Relaxed crystal structures

Ca2SnO4 (Pbca), relaxed in r2SCAN:
{"group": "Pbca", "cell": {"a": 5.598, "b": 5.765, "c": 11.736}, "sites": [["Sn", "4a", 0, 0, 0], ["Ca", "8c", 0.0081, 0.0605, 0.3465], ["O", "8c", 0.1979, 0.2986, 0.0372], ["O", "8c", 0.9059, 0.9624, 0.167]]}
